Relaxed surfaces of Al2Ti9Bi3Cs (P-3m1)

Miller indices refer to the conventional cell with roughly a = 5.8 Å, c = 22.3 Å. A slab's termination, or an adsorbate's site, needn't be the most stable one. Unless it was free, the lattice is the bulk crystal's, which may come from another functional.

A (0001) slab (4 Al, 6 Bi, 2 Cs and 18 Ti atoms), relaxed in r2SCAN+rVV10:
30
Lattice="5.8383 0 0 -2.9274 5.0513 0 0 0 36.1608" pbc="T T F"
Cs 2.895 1.696 8.187
Bi 5.818 0.012 9.915
Bi -0.029 3.381 9.914
Bi 2.883 1.703 12.159
Ti -0.036 1.74 12.337
Ti -1.446 4.197 12.328
Ti 1.388 4.21 12.337
Al -0.041 3.388 14.635
Ti 1.43 0.867 14.666
Ti 4.315 0.878 14.669
Ti 2.878 3.379 14.666
Ti -0.041 1.727 16.921
Al 2.879 1.705 16.941
Ti -1.466 4.209 16.922
Ti 1.396 4.22 16.921
Ti 1.444 0.871 19.239
Ti 4.306 0.883 19.239
Al -0.038 3.386 19.22
Ti 2.881 3.365 19.239
Ti -0.037 1.713 21.494
Al 2.882 1.704 21.525
Ti -1.475 4.214 21.491
Ti 1.41 4.225 21.494
Ti 1.453 0.882 23.824
Ti 4.286 0.894 23.833
Ti 2.876 3.352 23.824
Bi -0.042 3.389 24.002
Bi 5.788 0.029 26.246
Bi 2.869 1.711 26.247
Cs -0.054 3.396 27.974

A (10-10) slab (12 Al, 18 Bi, 6 Cs and 54 Ti atoms), relaxed in r2SCAN+rVV10:
90
Lattice="5.8383 0 0 0.0352 22.1037 0 0 0 29.9305" pbc="T T F"
Cs 5.857 12.333 7.657
Bi 5.849 7.877 7.835
Bi 5.851 16.427 7.942
Al 5.832 3.339 8.334
Ti 2.92 3.457 8.399
Ti 2.928 16.495 8.372
Al 5.855 20.982 8.39
Ti 2.94 20.874 8.472
Ti 1.399 5.597 9.001
Ti 4.459 5.607 8.972
Ti 4.442 18.713 9.146
Bi 2.92 8.095 9.235
Ti 1.423 18.714 9.155
Ti 1.423 1.119 9.26
Ti 4.402 1.123 9.256
Bi 2.937 13.918 9.748
Ti 1.44 16.299 10.768
Ti 4.437 16.306 10.762
Ti 1.416 3.379 10.888
Ti 4.344 3.395 10.879
Ti 1.429 20.941 10.934
Ti 4.432 20.94 10.918
Cs 5.838 9.764 11.235
Bi 5.859 13.842 11.391
Ti 2.911 5.781 11.521
Bi 5.822 5.914 11.541
Ti 2.93 18.635 11.565
Al 5.854 18.587 11.64
Ti 2.895 1.139 11.72
Al 5.81 1.134 11.695
Bi 2.914 8.186 13.178
Cs 2.937 12.218 13.242
Ti 5.861 16.192 13.247
Ti 5.816 3.445 13.335
Al 2.896 3.494 13.318
Bi 2.943 16.101 13.264
Al 2.941 20.906 13.342
Ti 5.86 20.902 13.351
Ti 1.485 1.165 14.11
Ti 4.32 1.17 14.12
Ti 1.489 5.816 14.076
Ti 4.333 5.798 14.084
Ti 1.505 18.597 14.102
Ti 4.391 18.597 14.114
Bi 5.827 8.275 14.838
Bi 5.851 13.805 15.091
Ti 1.449 3.484 15.815
Ti 4.335 3.483 15.826
Ti 1.508 16.282 15.845
Ti 1.52 20.91 15.809
Ti 4.356 20.915 15.819
Ti 4.351 16.264 15.853
Al 2.899 1.174 16.587
Ti 5.818 1.179 16.579
Al 2.944 18.586 16.611
Ti 5.863 18.635 16.594
Ti 5.817 5.888 16.683
Bi 2.897 5.98 16.665
Cs 2.903 9.862 16.688
Bi 2.926 13.894 16.751
Ti 2.945 20.941 18.21
Al 5.868 20.946 18.234
Al 5.825 3.493 18.289
Ti 2.91 3.446 18.364
Bi 5.857 16.166 18.388
Ti 2.93 16.299 18.407
Bi 5.819 8.238 18.539
Cs 5.841 12.317 18.695
Ti 1.408 1.14 19.011
Ti 4.411 1.139 18.995
Ti 1.495 18.686 19.05
Ti 4.425 18.701 19.041
Ti 1.402 5.774 19.168
Ti 4.4 5.781 19.162
Bi 2.903 8.162 20.183
Bi 2.921 13.988 20.695
Ti 1.439 20.957 20.672
Ti 4.419 20.962 20.668
Ti 1.4 3.366 20.783
Ti 4.419 3.365 20.774
Ti 4.443 16.485 20.928
Ti 1.383 16.475 20.958
Al 5.825 1.098 21.54
Ti 2.901 1.204 21.457
Ti 2.922 18.627 21.53
Ti 2.913 5.582 21.556
Al 5.848 18.743 21.595
Bi 5.828 5.652 21.988
Bi 5.83 14.206 22.095
Cs 5.821 9.75 22.272

A (11-21) slab (16 Al, 24 Bi, 8 Cs and 72 Ti atoms), relaxed in r2SCAN+rVV10 with the first 40 atoms held:
120
Lattice="10.1026 0 0 5.0764 22.3003 0 0 0 27.7185" pbc="T T F"
Ti 10.951 4.723 11.756
Al 13.481 17.726 11.956
Ti 8.421 17.758 11.961
Al 6.748 20.011 12.258
Ti 11.819 19.99 12.255
Ti 8.408 22.29 12.57
Al 13.479 22.269 12.567
Ti 6.729 2.222 12.864
Al 1.669 2.254 12.869
Ti 4.2 15.257 13.069
Ti 3.318 4.533 13.172
Bi 8.405 4.707 13.196
Ti 9.238 15.236 13.151
Ti 5.918 17.571 13.38
Ti 10.957 17.564 13.414
Bi 1.676 6.928 13.483
Bi 5.045 6.944 13.482
Cs 8.412 8.645 13.71
Ti 9.248 19.793 13.742
Ti 14.313 19.799 13.685
Cs 11.785 10.949 14.008
Ti 5.923 22.101 13.977
Ti 10.96 22.094 14.034
Bi 5.05 12.649 14.236
Bi 8.419 12.665 14.235
Ti 4.177 2.022 14.338
Ti 9.24 2.03 14.304
Bi 11.792 14.886 14.523
Ti 6.776 15.06 14.546
Ti 5.895 4.336 14.65
Ti 10.959 4.357 14.568
Al 8.425 17.339 14.849
Ti 13.468 17.371 14.854
Ti 6.763 19.604 15.148
Al 11.794 19.624 15.152
Al 8.423 21.882 15.46
Ti 13.455 21.903 15.463
Ti 1.673 1.835 15.758
Al 6.716 1.867 15.762
Ti 9.246 14.871 15.962
Cs 11.411 12.392 7.602
Bi 7.956 14.098 7.731
Bi 4.933 13.91 8.101
Ti 8.273 2.657 8.2
Ti 5.891 0.631 8.451
Bi 11.666 16.05 8.536
Ti 0.626 1.086 8.628
Ti 4.163 2.717 8.665
Ti 6.571 16.283 8.824
Ti 10.556 4.302 8.915
Ti 6.053 4.726 8.861
Ti 13.627 18.23 9.147
Al 8.525 18.171 9.172
Ti 6.563 20.281 9.409
Al 11.69 20.364 9.441
Al 3.298 0.316 9.629
Ti 8.331 0.259 9.694
Bi 10.026 7.059 9.943
Ti 9.129 15.596 9.932
Bi 3.304 5.123 10.087
Bi 6.862 7.235 10.122
Al 6.675 2.533 10.203
Ti 1.87 2.583 10.238
Ti 4.147 15.751 10.198
Ti 8.351 4.744 10.269
Cs 3.32 8.876 10.521
Ti 11.007 17.948 10.512
Cs 6.873 11.457 10.613
Ti 5.853 17.998 10.664
Ti 9.165 20.229 10.778
Ti 14.302 20.196 10.933
Ti 5.848 0.123 11.112
Bi 3.387 13.1 11.126
Ti 0.911 0.091 11.163
Ti 9.358 2.368 11.21
Bi 10.15 13.112 11.225
Ti 4.262 2.46 11.409
Ti 5.884 4.802 11.643
Bi 6.735 15.278 11.581
Ti 11.785 15.49 11.636
Ti 8.413 4.103 16.083
Bi 3.36 4.315 16.138
Ti 4.21 14.79 16.076
Ti 5.832 17.133 16.31
Bi 10.047 6.481 16.492
Ti 10.839 17.225 16.508
Bi 6.708 6.493 16.592
Ti 9.184 19.502 16.556
Ti 14.348 19.47 16.606
Ti 10.971 21.698 16.785
Ti 6.006 21.664 16.94
Ti 4.241 1.595 17.055
Cs 3.223 8.135 17.105
Ti 9.191 1.645 17.206
Cs 6.772 10.719 17.197
Ti 11.845 14.848 17.45
Ti 5.947 3.842 17.521
Ti 8.223 17.01 17.479
Al 13.522 17.06 17.515
Bi 3.232 12.358 17.597
Bi 6.79 14.47 17.632
Ti 0.965 3.997 17.787
Bi 10.169 12.534 17.775
Ti 11.866 19.335 18.025
Al 6.795 19.277 18.089
Al 13.584 21.529 18.279
Ti 8.607 21.613 18.309
Al 1.568 1.422 18.547
Ti 6.57 1.362 18.571
Ti 9.641 15.293 18.804
Ti 3.523 3.309 18.895
Ti 4.04 14.867 18.858
Ti 5.932 16.875 19.053
Ti 9.469 18.506 19.09
Bi 8.531 3.542 19.182
Ti 14.306 18.962 19.267
Ti 11.924 16.936 19.519
Bi 5.162 5.682 19.618
Bi 2.139 5.496 19.987
Cs 8.787 7.204 20.11

A (10-12) slab (12 Al, 18 Bi, 6 Cs and 54 Ti atoms), relaxed in r2SCAN+rVV10 with the first 52 atoms held:
90
Lattice="5.8383 0 0 0.0517 24.3115 0 0 0 33.5553" pbc="T T F"
Bi 2.94 11.217 12.783
Ti 5.859 11.392 12.823
Cs 2.912 4.088 13.235
Bi 5.844 8.463 13.381
Ti 1.458 23.582 13.795
Ti 4.461 23.596 13.787
Bi 5.827 1.811 14.046
Ti 2.94 18.347 14.219
Al 5.859 18.336 14.192
Ti 1.458 20.744 14.384
Ti 4.412 20.752 14.375
Ti 4.391 13.148 14.588
Ti 1.507 13.156 14.578
Ti 5.864 15.553 14.744
Al 2.944 15.564 14.771
Bi 2.925 7.777 14.917
Ti 1.507 10.318 15.168
Ti 4.342 10.304 15.176
Bi 2.908 1.126 15.582
Cs 5.839 5.501 15.728
Ti 2.944 22.508 16.139
Bi 5.863 22.683 16.18
Ti 1.516 17.312 16.476
Ti 4.378 17.307 16.489
Al 2.94 19.731 16.681
Ti 5.86 19.705 16.66
Al 2.935 12.065 16.874
Ti 5.854 12.092 16.895
Ti 1.498 14.489 17.067
Ti 4.36 14.485 17.079
Bi 5.851 9.114 17.375
Ti 2.931 9.288 17.416
Cs 5.823 1.984 17.828
Bi 2.916 6.359 17.973
Ti 1.534 21.493 18.38
Ti 4.369 21.479 18.387
Bi 2.951 24.02 18.638
Al 2.932 16.232 18.785
Ti 5.85 16.243 18.812
Ti 1.484 18.649 18.967
Ti 4.369 18.641 18.977
Ti 1.464 11.045 19.181
Ti 4.418 11.052 19.171
Ti 2.936 13.45 19.336
Al 5.855 13.461 19.363
Bi 5.835 5.674 19.51
Ti 1.415 8.2 19.768
Ti 4.417 8.214 19.761
Bi 5.87 23.334 20.175
Cs 2.912 3.398 20.32
Ti 5.855 20.405 20.732
Bi 2.936 20.579 20.773
Bi 0.045 13.717 8.046
Ti 2.966 13.686 8.404
Bi 2.952 10.825 8.6
Bi 0.021 10.062 10.063
Ti 1.47 15.313 10.063
Ti 4.469 15.314 10.068
Ti 2.959 17.583 10.301
Al 0.041 17.698 10.286
Ti 1.467 12.506 10.602
Ti 4.427 12.502 10.601
Cs 2.933 7.859 10.902
Ti 1.48 19.424 11.99
Ti 4.457 19.424 11.988
Al 5.873 21.877 12.152
Al 0.032 14.191 12.304
Ti 2.961 14.234 12.285
Ti 2.948 21.968 12.253
Ti 1.452 16.617 12.559
Ti 4.437 16.617 12.564
Ti 1.439 15.18 20.991
Ti 4.424 15.18 20.996
Ti 2.928 9.829 21.302
Ti 2.914 17.563 21.27
Al 5.844 17.606 21.251
Al 5.841 9.92 21.403
Ti 1.418 12.373 21.568
Ti 4.395 12.372 21.565
Cs 2.943 23.936 22.654
Ti 1.449 19.296 22.954
Ti 4.408 19.292 22.953
Al 5.834 14.1 23.27
Ti 2.916 14.214 23.254
Ti 1.405 16.484 23.488
Ti 4.405 16.485 23.493
Bi 5.855 21.735 23.493
Bi 2.922 20.971 24.957
Ti 2.908 18.11 25.152
Bi 5.83 18.08 25.51

A (01-13) slab (12 Al, 18 Bi, 6 Cs and 54 Ti atoms), relaxed in r2SCAN+rVV10 with the first 58 atoms held:
90
Lattice="5.8383 0 0 -2.9086 26.7881 0 0 0 32.7943" pbc="T T F"
Ti 2.909 8.564 12.486
Bi 2.916 11.485 12.478
Ti 4.408 3.323 12.946
Ti 1.432 3.331 12.957
Ti 4.376 6.147 13.083
Ti 1.422 6.151 13.095
Al 0.008 24.897 13.48
Ti 2.926 24.928 13.469
Ti 2.917 0.933 13.562
Al -0.002 0.961 13.566
Bi -0.003 12.448 13.856
Ti -1.421 22.534 14.1
Ti 1.415 22.534 14.116
Cs 2.912 14.815 14.277
Cs 0.001 17.68 14.349
Ti 1.499 9.962 14.51
Ti 4.334 9.961 14.526
Bi 2.916 20.047 14.77
Al -0.014 4.746 15.06
Ti 2.904 4.775 15.065
Al 2.905 7.599 15.146
Ti -0.013 7.567 15.157
Ti -1.463 26.349 15.543
Ti 1.491 26.344 15.531
Ti 1.414 2.385 15.68
Ti 4.39 2.376 15.67
Bi -0.003 21.011 16.149
Ti 0.004 23.931 16.14
Bi 2.923 23.807 16.268
Bi 2.901 11.542 16.526
Bi -0.012 14.338 16.646
Ti -0.018 11.418 16.654
Ti 1.481 6.177 17.114
Ti 4.343 6.185 17.125
Ti 1.449 9.001 17.251
Ti 4.333 9.005 17.263
Al -0.011 0.962 17.648
Ti 2.908 0.994 17.637
Ti -0.01 3.786 17.73
Al 2.909 3.815 17.734
Bi 2.908 15.302 18.024
Ti -1.513 25.387 18.284
Ti 1.49 25.388 18.268
Cs -0.015 17.669 18.445
Cs 2.912 20.534 18.517
Ti 1.406 12.815 18.694
Ti 4.409 12.815 18.678
Bi -0.011 22.901 18.938
Ti -0.023 7.629 19.233
Al 2.897 7.6 19.228
Ti 2.898 10.421 19.325
Al -0.022 10.452 19.314
Ti 1.472 2.41 19.699
Ti 4.356 2.414 19.711
Ti 1.462 5.23 19.838
Ti 4.324 5.238 19.848
Bi 2.908 23.864 20.317
Ti 2.915 26.785 20.308
Bi 2.931 5.656 8.024
Bi 0.019 8.524 8.196
Ti 0.001 5.675 8.389
Ti 1.369 3.347 9.107
Ti 4.418 3.327 9.12
Bi 2.924 9.477 9.513
Cs 0.003 11.903 9.982
Ti 4.429 7.047 10.312
Ti 1.442 7.04 10.352
Al 2.912 1.875 10.903
Ti -0.007 1.951 11.022
Ti 2.914 4.689 10.95
Al -0.009 4.761 11.03
Ti -1.506 26.405 11.621
Ti 1.484 26.424 11.608
Bi -0.011 8.679 12.333
Bi -0.004 26.67 20.461
Ti 1.491 8.944 21.173
Ti 4.34 8.925 21.186
Al 2.903 3.799 21.764
Ti -0.019 3.872 21.844
Ti 2.901 6.61 21.772
Al -0.017 6.686 21.891
Ti 1.452 1.521 22.442
Ti 4.304 1.514 22.483
Cs -0.017 23.447 22.812
Bi 2.9 25.872 23.281
Ti 1.525 5.214 23.687
Ti 4.315 5.234 23.674
Ti 2.893 2.887 24.405
Bi 2.875 0.038 24.6
Bi -0.036 2.904 24.771

A (01-12) slab (12 Al, 18 Bi, 6 Cs and 54 Ti atoms), relaxed in r2SCAN+rVV10 with the first 44 atoms held:
90
Lattice="5.8383 0 0 0.0187 24.2946 0 0 0 32.0175" pbc="T T F"
Ti 2.917 0.333 12.641
Al 5.836 0.36 12.65
Bi 5.828 8.18 12.786
Ti 2.909 8.036 12.891
Ti 1.422 5.554 13.076
Ti 4.376 5.552 13.064
Bi 2.916 10.914 13.383
Bi 2.925 17.573 14.038
Ti 4.418 22.933 14.345
Ti 1.464 22.936 14.358
Ti 2.931 20.452 14.531
Bi 5.851 20.307 14.636
Al 5.824 3.833 14.772
Ti 2.904 3.86 14.781
Bi 5.835 11.627 14.907
Ti 1.414 1.4 14.977
Ti 4.39 1.393 14.965
Ti 1.499 9.065 15.124
Ti 4.334 9.062 15.14
Al 2.905 6.628 15.345
Ti 5.825 6.595 15.351
Cs 2.912 13.887 15.727
Cs 5.839 16.697 16.29
Ti 2.926 23.989 16.666
Al 5.846 23.956 16.672
Ti 1.415 21.518 16.893
Ti 4.417 21.522 16.877
Ti 1.481 4.889 17.04
Ti 4.343 4.896 17.052
Bi 2.916 18.956 17.11
Ti 5.828 2.429 17.237
Al 2.909 2.456 17.246
Bi 2.901 10.277 17.382
Ti 5.82 10.132 17.487
Ti 1.449 7.648 17.66
Ti 4.333 7.65 17.672
Bi 5.827 13.01 17.979
Bi 5.835 19.669 18.634
Ti 1.472 0.735 18.941
Ti 4.356 0.737 18.953
Ti 5.842 22.548 19.127
Bi 2.923 22.403 19.232
Al 2.897 5.929 19.367
Ti 5.815 5.956 19.377
Bi 2.934 5.92 8.011
Ti 0.005 5.873 8.372
Bi 0.02 8.709 8.647
Ti 4.423 3.435 8.687
Ti 1.373 3.459 8.682
Bi 2.924 9.434 10.107
Al 2.919 1.701 10.194
Ti 5.832 1.761 10.328
Ti 1.44 6.894 10.537
Ti 4.432 6.908 10.502
Ti 1.436 23.652 10.518
Ti 4.428 23.657 10.51
Ti 2.916 4.465 10.727
Al 5.831 4.525 10.818
Cs 5.839 11.629 11.055
Cs 2.901 14.951 11.148
Al 2.955 21.85 12.086
Ti 0.068 21.897 12.143
Bi 5.819 17.016 12.202
Ti 1.492 19.479 12.322
Ti 4.374 19.469 12.31
Ti 1.434 2.781 12.482
Ti 4.409 2.783 12.482
Ti 1.46 3.508 19.535
Ti 4.324 3.506 19.535
Ti 1.423 11.103 19.696
Ti 4.376 11.114 19.708
Bi 2.933 13.568 19.81
Ti 2.845 8.686 19.874
Al 5.796 8.734 19.932
Cs 0.012 15.629 20.874
Cs 2.912 18.955 20.962
Al 2.901 1.764 21.2
Ti 5.817 1.824 21.29
Ti 1.476 6.931 21.499
Ti 4.323 6.927 21.508
Ti 1.474 23.69 21.48
Ti 4.319 23.676 21.515
Ti 2.9 4.529 21.69
Al 5.813 4.588 21.824
Bi 5.828 21.149 21.911
Ti 1.521 2.83 23.336
Ti 4.309 2.853 23.33
Bi 2.893 21.874 23.37
Ti 2.889 0.415 23.646
Bi 5.799 0.368 24.006

A (01-11) slab (12 Al, 18 Bi, 6 Cs and 54 Ti atoms), relaxed in r2SCAN+rVV10 with the first 50 atoms held:
90
Lattice="5.8383 0 0 2.9461 22.6691 0 0 0 33.1473" pbc="T T F"
Ti 1.414 0.182 12.747
Ti 4.39 0.178 12.734
Al 5.824 2.606 13.039
Ti 2.904 2.631 13.054
Bi 2.916 9.822 13.115
Bi 5.844 15.821 13.47
Ti 4.342 18.374 13.777
Ti 7.345 18.38 13.762
Al 2.935 20.805 14.055
Ti 5.854 20.839 14.055
Al 2.905 5.227 14.167
Ti 5.825 5.194 14.167
Ti 1.499 7.659 14.445
Ti 4.334 7.652 14.46
Bi 5.835 10.211 14.752
Bi 2.925 16.21 15.107
Ti 5.828 0.732 15.168
Al 2.909 0.757 15.183
Ti 1.481 3.181 15.475
Ti 4.343 3.185 15.488
Cs 2.912 12.258 16.013
Bi 5.851 18.766 16.246
Ti 2.931 18.929 16.173
Ti 4.418 21.396 16.494
Ti 7.302 21.396 16.506
Ti 1.449 5.757 16.641
Ti 4.333 5.757 16.653
Bi 2.901 8.387 16.901
Ti 5.82 8.224 16.975
Cs 5.839 14.895 17.134
Ti 1.462 1.299 17.66
Ti 4.324 1.303 17.672
Al 2.897 3.727 17.964
Ti 5.815 3.752 17.979
Bi 5.827 10.943 18.041
Bi 2.916 16.942 18.395
Ti 4.417 19.501 18.687
Ti 7.253 19.495 18.702
Al 5.846 21.926 18.98
Ti 2.926 21.96 18.981
Ti 2.898 6.315 19.092
Al 5.816 6.348 19.093
Ti 1.406 8.773 19.385
Ti 4.409 8.78 19.371
Bi 2.908 11.333 19.677
Bi 5.835 17.331 20.032
Ti 2.901 1.853 20.094
Al 5.82 1.878 20.108
Ti 1.416 4.306 20.413
Ti 4.392 4.302 20.4
Bi 5.81 8.192 7.868
Bi 2.902 8.773 9.179
Ti 2.898 3.96 9.336
Al 5.823 3.966 9.311
Ti 1.39 6.294 9.512
Ti 4.404 6.294 9.539
Al 2.931 22.294 10.302
Ti 5.846 22.256 10.359
Ti 1.396 2.016 10.672
Ti 4.404 2.02 10.671
Cs 5.829 10.761 10.765
Bi 2.932 17.815 11.007
Ti 5.852 17.918 11.413
Ti 4.366 20.294 11.616
Ti 7.336 20.296 11.61
Ti 1.464 4.627 11.773
Ti 4.372 4.621 11.779
Cs 2.923 14.066 11.81
Bi 5.835 7.222 11.937
Ti 2.913 7.123 11.987
Bi 2.917 19.932 21.211
Ti 5.838 20.03 21.158
Cs 5.828 13.087 21.338
Ti 4.38 22.532 21.369
Ti 7.287 22.527 21.376
Ti 1.415 6.858 21.537
Ti 4.385 6.859 21.531
Ti 2.899 9.235 21.734
Bi 5.819 9.339 22.141
Cs 2.922 16.394 22.383
Ti 1.401 2.467 22.476
Ti 4.409 2.47 22.475
Ti 2.904 4.897 22.789
Al 5.82 4.86 22.846
Ti 4.35 20.862 23.607
Ti 7.361 20.863 23.635
Ti 2.908 0.532 23.812
Al 5.821 0.52 23.836
Bi 5.85 18.383 23.97
Bi 2.942 18.966 25.28

A (10-11) slab (12 Al, 18 Bi, 6 Cs and 54 Ti atoms), relaxed in r2SCAN+rVV10 with the first 44 atoms held:
90
Lattice="5.8383 0 0 2.9626 22.6781 0 0 0 32.1554" pbc="T T F"
Ti 1.449 0.877 12.742
Ti 4.333 0.872 12.753
Bi 5.835 5.71 12.975
Bi 2.94 13.896 13.113
Ti 5.859 14.075 13.118
Ti 2.94 21.169 13.076
Al 5.859 21.152 13.052
Ti 5.82 2.955 14.114
Bi 2.901 3.134 14.119
Ti 5.864 18.539 14.156
Al 2.944 18.556 14.18
Bi 5.844 11.32 14.257
Ti 4.391 16.153 14.49
Ti 7.345 16.158 14.479
Cs 2.912 7.006 15
Ti 2.898 0.315 15.192
Al 5.816 0.345 15.207
Ti 4.378 20.61 15.509
Ti 7.354 20.612 15.496
Ti 4.342 13.486 15.642
Ti 7.345 13.498 15.632
Bi 2.925 10.959 15.9
Bi 5.827 4.941 16.255
Ti 1.406 2.402 16.524
Ti 4.409 2.414 16.514
Ti 7.336 17.968 16.646
Ti 4.36 17.966 16.659
Al 2.935 15.555 16.948
Ti 5.854 15.585 16.964
Cs 5.839 8.895 17.155
Ti 4.369 22.42 17.676
Ti 7.322 22.426 17.665
Bi 2.908 4.581 17.898
Bi 5.851 12.767 18.037
Ti 2.931 12.945 18.041
Al 2.932 20.023 17.976
Ti 5.85 20.039 18
Ti 2.893 1.825 19.037
Bi 5.812 2.004 19.042
Ti 2.936 17.41 19.079
Al 5.855 17.426 19.103
Bi 2.916 10.19 19.18
Ti 4.418 15.028 19.403
Ti 7.302 15.023 19.414
Bi 5.86 15.316 8.004
Ti 2.941 15.32 8.397
Bi 2.937 12.514 9.18
Al 5.87 19.712 9.348
Cs 5.859 7.79 9.428
Ti 2.955 19.642 9.408
Ti 4.45 17.345 9.612
Ti 7.29 17.339 9.621
Al 2.911 1.483 10.337
Ti 5.835 1.514 10.385
Ti 4.422 14.639 10.701
Ti 7.289 14.63 10.707
Ti 4.459 21.742 10.673
Ti 7.297 21.739 10.678
Bi 5.857 12.092 10.765
Bi 2.938 5.974 11.22
Ti 1.513 3.507 11.598
Ti 4.34 3.488 11.624
Ti 4.434 19.118 11.796
Ti 7.279 19.114 11.809
Ti 2.939 16.729 11.989
Al 5.86 16.685 12.027
Cs 2.933 10.034 12.155
Cs 5.818 5.865 20.001
Al 5.855 21.893 20.129
Ti 2.938 21.85 20.167
Ti 4.435 19.464 20.346
Ti 7.28 19.46 20.36
Ti 4.412 12.411 20.531
Ti 7.237 12.392 20.557
Bi 5.811 9.925 20.934
Ti 1.463 1.27 21.448
Bi 2.894 3.808 21.39
Ti 4.329 1.261 21.454
Ti 4.417 16.838 21.477
Ti 7.257 16.835 21.482
Ti 2.916 14.38 21.768
Al 5.841 14.416 21.818
Ti 4.425 21.239 22.535
Ti 7.265 21.234 22.543
Cs 2.89 8.113 22.729
Ti 2.922 18.937 22.748
Al 5.845 18.866 22.807
Bi 5.815 3.386 22.976
Ti 5.812 0.579 23.758
Bi 2.892 0.584 24.152

A (02-21) slab (20 Al, 30 Bi, 10 Cs and 90 Ti atoms, net moment 1.2 μB), relaxed in r2SCAN+rVV10 with the first 72 atoms held:
150
Lattice="5.8383 0 0 2.9813 44.4905 0 0 0 31.6142" pbc="T T F"
Cs 2.928 13.082 12.746
Ti 1.507 19.614 12.829
Ti 4.391 19.613 12.842
Al 2.97 41.826 12.849
Ti 5.889 41.86 12.853
Bi 2.916 9.054 13.209
Bi 2.96 37.143 13.386
Ti 5.825 4.338 13.742
Al 2.905 4.371 13.746
Ti 4.369 26.583 13.766
Ti 7.322 26.584 13.753
Cs 2.948 33.115 13.849
Bi 5.844 14.977 14.226
Ti 2.971 44.283 14.243
Ti 4.334 6.748 14.305
Ti 1.499 6.757 14.292
Ti 1.498 22.041 14.272
Ti 4.36 22.044 14.285
Bi 2.936 29.17 14.303
Al 5.89 44.306 14.26
Ti 5.855 29 14.358
Ti 2.967 39.727 14.746
Ti 1.481 2.193 14.819
Ti 4.343 2.195 14.832
Ti 1.507 17.488 14.799
Ti 4.342 17.48 14.813
Al 2.932 24.421 14.844
Bi 5.886 39.557 14.801
Bi 5.835 9.26 14.879
Ti 5.85 24.444 14.861
Cs 5.874 35.612 15.255
Ti 4.453 42.144 15.339
Al 2.935 19.865 15.358
Ti 5.854 19.899 15.363
Ti 7.338 42.143 15.351
Bi 5.862 31.584 15.719
Bi 2.925 15.182 15.895
Ti 1.449 4.623 16.263
Ti 4.333 4.622 16.275
Ti 2.933 26.867 16.251
Al 5.851 26.901 16.256
Cs 2.912 11.154 16.359
Bi 2.951 37.506 16.735
Ti 1.462 0.08 16.782
Ti 4.324 0.083 16.795
Bi 2.901 7.209 16.813
Ti 2.936 22.322 16.753
Al 5.855 22.345 16.77
Ti 4.445 29.286 16.801
Ti 7.28 29.278 16.815
Ti 5.82 7.039 16.868
Bi 5.851 17.596 17.311
Ti 2.931 17.766 17.256
Ti 4.427 24.722 17.329
Ti 7.289 24.725 17.342
Ti 4.453 40.018 17.309
Ti 7.288 40.009 17.323
Al 2.897 2.46 17.354
Ti 5.815 2.483 17.371
Bi 2.943 31.79 17.388
Cs 5.839 13.651 17.765
Ti 4.418 20.183 17.848
Ti 1.464 20.182 17.861
Ti 2.962 42.428 17.873
Al 5.881 42.395 17.868
Bi 5.827 9.623 18.228
Bi 5.871 37.712 18.405
Ti 2.898 4.907 18.761
Al 5.816 4.94 18.765
Ti 4.395 27.153 18.773
Ti 7.279 27.152 18.785
Cs 5.859 33.684 18.869
Bi 5.82 7.97 7.786
Cs 5.833 29.061 8.274
Ti 2.907 3.639 8.812
Al 5.832 3.63 8.795
Bi 2.908 8.416 9.149
Ti 1.395 5.92 9.236
Ti 4.411 5.917 9.266
Al 2.983 43.75 9.329
Ti 5.897 43.694 9.399
Bi 2.983 39.178 9.507
Cs 2.977 35.134 9.91
Ti 5.908 39.289 9.894
Ti 1.418 1.571 9.958
Ti 4.413 1.568 9.961
Ti 4.414 41.61 10.376
Ti 7.403 41.613 10.379
Bi 2.937 30.88 10.501
Cs 5.831 10.228 10.915
Al 2.954 26.313 11.242
Ti 1.474 4.034 11.323
Ti 4.375 4.026 11.326
Ti 5.873 26.346 11.39
Bi 5.893 36.952 11.642
Bi 5.838 6.597 11.746
Ti 2.916 6.491 11.791
Al 2.944 21.769 11.794
Ti 4.354 28.617 11.802
Ti 7.401 28.618 11.778
Ti 5.865 21.739 11.852
Bi 5.86 31.153 11.903
Ti 4.401 44.028 11.855
Ti 7.384 44.032 11.865
Bi 2.937 17.166 12.02
Ti 7.378 39.446 12.297
Ti 4.395 39.45 12.294
Ti 2.922 1.909 12.411
Al 5.837 1.897 12.379
Ti 5.855 17.25 12.4
Ti 4.348 24.136 12.415
Ti 7.394 24.136 12.403
Ti 2.884 0.367 19.2
Al 5.807 0.38 19.235
Ti 4.429 22.64 19.192
Ti 7.252 22.637 19.199
Ti 2.933 29.513 19.207
Ti 1.418 7.319 19.309
Ti 4.381 7.313 19.311
Bi 5.85 29.597 19.592
Bi 2.922 15.655 19.684
Ti 1.403 2.737 19.752
Ti 4.384 2.74 19.76
Ti 1.399 18.175 19.827
Ti 4.436 18.179 19.813
Ti 2.924 25.038 19.765
Al 5.845 24.996 19.818
Ti 5.871 40.275 19.825
Bi 2.948 40.171 19.869
Bi 2.893 9.834 19.972
Ti 2.925 20.48 20.287
Al 5.844 20.499 20.328
Ti 4.412 42.742 20.288
Ti 7.312 42.735 20.291
Cs 2.956 36.536 20.705
Bi 5.835 15.978 21.062
Ti 1.392 5.162 21.233
Ti 4.381 5.165 21.237
Ti 1.399 0.709 21.651
Ti 4.388 0.706 21.655
Ti 2.883 7.515 21.717
Bi 5.807 7.635 22.049
Ti 2.894 3.082 22.217
Al 5.808 3.023 22.283
Ti 4.375 40.848 22.35
Ti 7.394 40.846 22.38
Bi 5.879 38.352 22.468
Al 2.956 43.139 22.818
Ti 5.882 43.114 22.805
Bi 2.968 38.796 23.83
